Relaxed structures from a DFT study of XeF2 adsorbed on bare InP(110)

They can include metastable forms and reference structures, such as a clean host or a free molecule. Learned potentials proposed many of the starting structures, and made any amorphous part.

A slab (F2In30P30Xe), relaxed in r2SCAN+rVV10 with the first 24 atoms held:
63
Lattice="12.4857 0 0 0 11.7716 0 0 0 30" pbc="T T F"
P 2.082 1.655 5
P 6.243 1.657 5.001
P 10.404 1.655 5
P 2.081 7.543 5.002
P 6.243 7.545 5.001
P 10.405 7.543 5.002
In 0 0.414 5.651
In 4.163 0.413 5.651
In 8.323 0.413 5.651
In 0 6.3 5.651
In 4.162 6.301 5.651
In 8.323 6.301 5.651
In 2.083 2.927 7.23
In 6.243 2.928 7.231
In 10.403 2.927 7.23
In 2.08 8.813 7.234
In 6.243 8.815 7.232
In 10.406 8.813 7.234
P 0 4.403 7.308
P 4.162 4.407 7.311
P 8.323 4.407 7.311
P 0 10.293 7.313
P 4.161 10.292 7.313
P 8.325 10.292 7.313
In 0.002 0.007 9.41
In 4.171 0.012 9.402
P 2.085 1.507 9.384
P 6.254 1.5 9.377
P 10.396 1.489 9.377
In 4.187 5.909 9.372
In 8.317 5.892 9.395
In 12.462 5.902 9.369
P 2.077 7.369 9.374
P 6.252 7.412 9.406
P 10.395 7.406 9.406
In 8.319 11.758 9.41
P 0.001 4.346 11.393
P 4.173 4.374 11.414
In 2.119 8.924 11.407
In 10.376 2.892 11.534
P 8.3 4.389 11.458
P 0 10.325 11.527
P 8.318 10.305 11.524
P 4.176 10.371 11.494
In 6.232 2.846 11.574
In 2.107 2.861 11.581
In 10.409 8.841 11.556
In 6.209 8.854 11.558
In 12.247 6.138 13.083
In 4.425 6.16 13.122
In 8.312 6.27 13.117
In 8.285 0.447 13.2
In 0.026 0.451 13.237
P 2.085 7.218 13.41
In 4.126 0.209 13.523
P 2.087 1.722 13.812
P 6.209 1.671 13.813
P 10.389 1.685 13.78
P 6.296 7.586 13.836
P 10.368 7.55 13.817
F 2.047 8.11 14.743
F 3.977 10.525 14.882
Xe 0.117 10.484 16.108

A slab (F2In30P30Xe), relaxed in r2SCAN+rVV10 with the first 24 atoms held:
63
Lattice="12.4857 0 0 0 11.7716 0 0 0 30" pbc="T T F"
P 2.082 1.655 5
P 6.243 1.657 5.001
P 10.404 1.655 5
P 2.081 7.543 5.002
P 6.243 7.545 5.001
P 10.405 7.543 5.002
In 0 0.414 5.651
In 4.163 0.413 5.651
In 8.323 0.413 5.651
In 0 6.3 5.651
In 4.162 6.301 5.651
In 8.323 6.301 5.651
In 2.083 2.927 7.23
In 6.243 2.928 7.231
In 10.403 2.927 7.23
In 2.08 8.813 7.234
In 6.243 8.815 7.232
In 10.406 8.813 7.234
P 0 4.403 7.308
P 4.162 4.407 7.311
P 8.323 4.407 7.311
P 0 10.293 7.313
P 4.161 10.292 7.313
P 8.325 10.292 7.313
In 0 0.009 9.392
In 4.162 0.01 9.389
In 8.323 0.008 9.392
P 2.08 1.507 9.391
P 6.244 1.507 9.391
P 10.404 1.508 9.391
In 0 5.892 9.39
In 4.162 5.911 9.377
In 8.322 5.895 9.393
P 2.076 7.398 9.392
P 6.246 7.4 9.391
P 10.405 7.393 9.392
P 4.161 4.419 11.43
In 2.092 2.942 11.539
In 6.23 2.942 11.54
In 10.404 2.931 11.544
P 0.001 4.406 11.474
P 8.321 4.407 11.475
In 10.404 8.814 11.549
P 0.005 10.288 11.469
P 4.161 10.283 11.464
P 8.317 10.287 11.469
In 2.084 8.797 11.564
In 6.238 8.797 11.564
In 4.161 0.404 13.114
In 8.33 0.409 13.125
In 12.477 0.409 13.125
In 0.005 6.306 13.134
In 8.317 6.306 13.135
In 4.161 6.207 13.22
P 2.082 1.65 13.766
P 6.239 1.65 13.767
P 10.403 1.66 13.781
P 2.088 7.531 13.786
P 6.233 7.531 13.786
P 10.404 7.542 13.779
F 4.157 4.467 14.704
Xe 4.151 3.6 16.61
F 4.145 2.823 18.438
